Relaxed surfaces of IrCu2O3 (C2/m)

Miller indices refer to the conventional cell with roughly a = 5.4 Å, b = 9.3 Å, c = 6.0 Å, beta = 107.5°. A slab's termination, or an adsorbate's site, needn't be the most stable one. Unless it was free, the lattice is the bulk crystal's, which may come from another functional.

A (100) slab (16 Cu, 8 Ir and 24 O atoms, net moment 7.8 μB), relaxed in r2SCAN:
48
Lattice="5.9184 0 0 0 9.3324 0 0 0 23.1008" pbc="T T F"
O 1.299 1.535 7.255
O 1.308 4.666 7.292
O 1.299 7.798 7.255
Cu 0.173 0 7.686
Ir 0.175 3.071 7.751
Ir 0.175 6.262 7.751
Cu 3.002 1.495 7.886
Cu 3.035 4.666 7.874
Cu 3.002 7.838 7.886
O 4.838 4.666 8.238
O 4.816 1.476 8.276
O 4.816 7.857 8.276
O 0.414 3.062 9.71
O 0.414 6.27 9.71
O 0.461 0 9.986
Cu 2.188 2.987 10.132
Cu 2.188 6.345 10.132
Cu 5.061 4.666 10.222
Cu 2.241 0 10.288
Ir 5.151 1.537 10.305
Ir 5.151 7.795 10.305
O 3.883 3.054 10.767
O 3.883 6.278 10.767
O 3.957 0 10.901
O 5.393 4.666 12.2
O 5.467 1.612 12.334
O 5.467 7.72 12.334
Ir 4.199 3.129 12.796
Cu 1.191 4.666 12.812
Ir 4.199 6.204 12.796
Cu 4.289 0 12.878
Cu 1.244 1.679 12.968
Cu 1.244 7.654 12.968
O 2.971 4.666 13.115
O 3.018 1.604 13.391
O 3.018 7.728 13.391
O 4.534 3.191 14.825
O 4.534 6.142 14.825
O 4.512 0 14.862
Cu 0.397 0 15.227
Cu 0.43 3.172 15.215
Cu 0.43 6.161 15.215
Ir 3.257 1.596 15.35
Ir 3.257 7.737 15.35
Cu 3.259 4.666 15.415
O 2.123 0 15.808
O 2.132 3.131 15.846
O 2.132 6.201 15.846

A (100) slab with H2O added as an adsorbate (32 Cu, 2 H, 16 Ir and 49 O atoms, net moment 15.5 μB), relaxed in r2SCAN with the first 48 atoms held:
99
Lattice="5.9184 9.3324 0 -5.9184 9.3324 0 0 0 23.1008" pbc="T T F"
O 1.306 4.666 6.045
O -4.62 7.797 6.004
O 1.298 7.797 6.004
O -4.62 10.868 6.004
O 1.298 10.868 6.004
O 1.306 13.999 6.045
Cu -5.744 9.332 6.44
Cu 0.175 9.332 6.44
Ir 0.171 3.071 6.501
Ir 0.171 6.261 6.501
Ir 0.171 12.403 6.501
Ir 0.171 15.594 6.501
Cu -2.888 4.666 6.635
Cu -2.92 7.84 6.641
Cu 2.999 7.84 6.641
Cu -2.92 10.825 6.641
Cu 2.999 10.825 6.641
Cu -2.888 13.999 6.635
O -1.083 4.666 6.994
O -1.104 7.857 7.026
O 4.814 7.857 7.026
O -1.104 10.808 7.026
O 4.814 10.808 7.026
O -1.083 13.999 6.994
O 0.414 3.061 8.459
O 0.414 6.272 8.459
O 0.414 12.393 8.459
O 0.414 15.604 8.459
O -5.461 9.332 8.732
O 0.458 9.332 8.732
Cu -3.729 6.347 8.877
Cu 2.19 6.347 8.877
Cu -3.729 12.317 8.877
Cu 2.19 12.317 8.877
Cu -0.855 4.666 8.973
Cu -3.677 9.332 9.025
Cu 2.241 9.332 9.025
Cu -0.855 13.999 8.973
Ir -0.768 1.537 9.054
Ir -0.768 7.795 9.054
Ir -0.768 10.87 9.054
Ir -0.768 17.127 9.054
O -2.036 6.279 9.517
O 3.883 6.279 9.517
O -2.036 12.386 9.517
O 3.883 12.386 9.517
O -1.964 9.332 9.65
O 3.954 9.332 9.65
O -0.518 4.673 10.946
O -0.515 14.01 10.948
O -0.493 1.587 11.102
O -0.404 7.711 11.063
O -0.483 10.943 11.098
O -0.403 17.048 11.066
Ir -1.729 3.147 11.55
Ir -1.695 6.226 11.54
Ir -1.729 12.489 11.547
Ir -1.698 15.567 11.543
Cu 1.196 4.693 11.567
Cu 4.277 9.347 11.648
Cu -1.623 9.36 11.627
Cu 1.201 14.019 11.564
Cu -4.623 7.68 11.687
Cu 1.306 7.699 11.651
Cu -4.721 11.038 11.761
Cu 1.204 11.045 11.768
O -2.935 4.702 11.865
O 2.982 4.712 11.852
O -2.847 7.785 12.122
O 3.061 7.801 12.141
O -2.942 11.004 12.164
O 2.981 10.996 12.176
O -1.375 3.244 13.574
O -1.36 6.188 13.563
O -1.386 9.393 13.606
O 4.534 9.407 13.647
O -1.377 12.578 13.575
O -1.352 15.538 13.566
Cu 0.454 6.185 13.933
Cu 0.444 3.221 13.958
Cu -5.497 9.4 13.987
Cu 0.416 9.397 13.975
Cu 0.442 12.565 13.966
Cu 0.461 15.544 13.956
Ir -2.636 7.787 14.091
Ir 3.314 7.794 14.133
Ir -2.642 10.976 14.11
Ir 3.272 10.992 14.124
Cu -2.643 14.039 14.145
Cu -2.646 4.719 14.162
O 2.149 6.212 14.587
O -3.761 6.255 14.6
O -3.768 9.375 14.564
O 2.129 9.398 14.602
O -3.776 12.509 14.606
O 2.141 12.528 14.616
O 3.463 7.745 16.254
H 2.873 6.971 16.36
H 2.903 8.514 16.46

A (100) slab with NH3 added as an adsorbate (32 Cu, 3 H, 16 Ir, 1 N and 48 O atoms, net moment 15.5 μB), relaxed in r2SCAN with the first 48 atoms held:
100
Lattice="5.9184 9.3324 0 -5.9184 9.3324 0 0 0 23.1008" pbc="T T F"
O 1.306 4.666 6.045
O -4.62 7.797 6.004
O 1.298 7.797 6.004
O -4.62 10.868 6.004
O 1.298 10.868 6.004
O 1.306 13.999 6.045
Cu -5.744 9.332 6.44
Cu 0.175 9.332 6.44
Ir 0.171 3.071 6.501
Ir 0.171 6.261 6.501
Ir 0.171 12.403 6.501
Ir 0.171 15.594 6.501
Cu -2.888 4.666 6.635
Cu -2.92 7.84 6.641
Cu 2.999 7.84 6.641
Cu -2.92 10.825 6.641
Cu 2.999 10.825 6.641
Cu -2.888 13.999 6.635
O -1.083 4.666 6.994
O -1.104 7.857 7.026
O 4.814 7.857 7.026
O -1.104 10.808 7.026
O 4.814 10.808 7.026
O -1.083 13.999 6.994
O 0.414 3.061 8.459
O 0.414 6.272 8.459
O 0.414 12.393 8.459
O 0.414 15.604 8.459
O -5.461 9.332 8.732
O 0.458 9.332 8.732
Cu -3.729 6.347 8.877
Cu 2.19 6.347 8.877
Cu -3.729 12.317 8.877
Cu 2.19 12.317 8.877
Cu -0.855 4.666 8.973
Cu -3.677 9.332 9.025
Cu 2.241 9.332 9.025
Cu -0.855 13.999 8.973
Ir -0.768 1.537 9.054
Ir -0.768 7.795 9.054
Ir -0.768 10.87 9.054
Ir -0.768 17.127 9.054
O -2.036 6.279 9.517
O 3.883 6.279 9.517
O -2.036 12.386 9.517
O 3.883 12.386 9.517
O -1.964 9.332 9.65
O 3.954 9.332 9.65
O -0.51 4.678 10.948
O -0.513 14.002 10.945
O -0.467 1.613 11.093
O -0.407 7.712 11.068
O -0.481 10.907 11.101
O -0.418 17.049 11.065
Ir -1.719 3.15 11.544
Ir -1.701 6.231 11.544
Ir -1.715 12.471 11.547
Ir -1.696 15.551 11.541
Cu 1.209 4.679 11.555
Cu -4.625 7.701 11.649
Cu -1.647 9.332 11.648
Cu 4.298 9.352 11.626
Cu 1.201 14.022 11.568
Cu 1.289 7.669 11.697
Cu -4.695 11.033 11.755
Cu 1.213 11.016 11.755
O -2.931 4.701 11.853
O -2.928 14.02 11.866
O -2.877 7.79 12.141
O 3.063 7.768 12.131
O -2.917 10.98 12.166
O 2.994 10.987 12.157
O -1.359 3.231 13.569
O -1.334 6.189 13.567
O -1.363 9.393 13.645
O 4.547 9.376 13.596
O -1.361 12.564 13.571
O -1.352 15.506 13.563
Cu 0.481 6.188 13.948
Cu 0.471 15.519 13.907
Cu 0.457 3.22 13.965
Cu -5.483 9.369 13.954
Cu 0.445 9.398 13.973
Cu 0.457 12.538 13.956
Cu -2.633 4.697 14.134
Ir 3.298 7.774 14.097
Ir -2.64 10.977 14.117
Ir 3.292 10.964 14.106
Ir -2.568 7.78 14.156
Cu -2.632 14.037 14.16
O -3.755 6.207 14.555
O 2.171 6.238 14.612
O -3.773 9.384 14.583
O 2.165 9.368 14.572
O -3.764 12.513 14.622
O 2.157 12.498 14.605
N -2.225 7.749 16.196
H -1.25 7.712 16.479
H -2.709 6.927 16.557
H -2.656 8.576 16.607
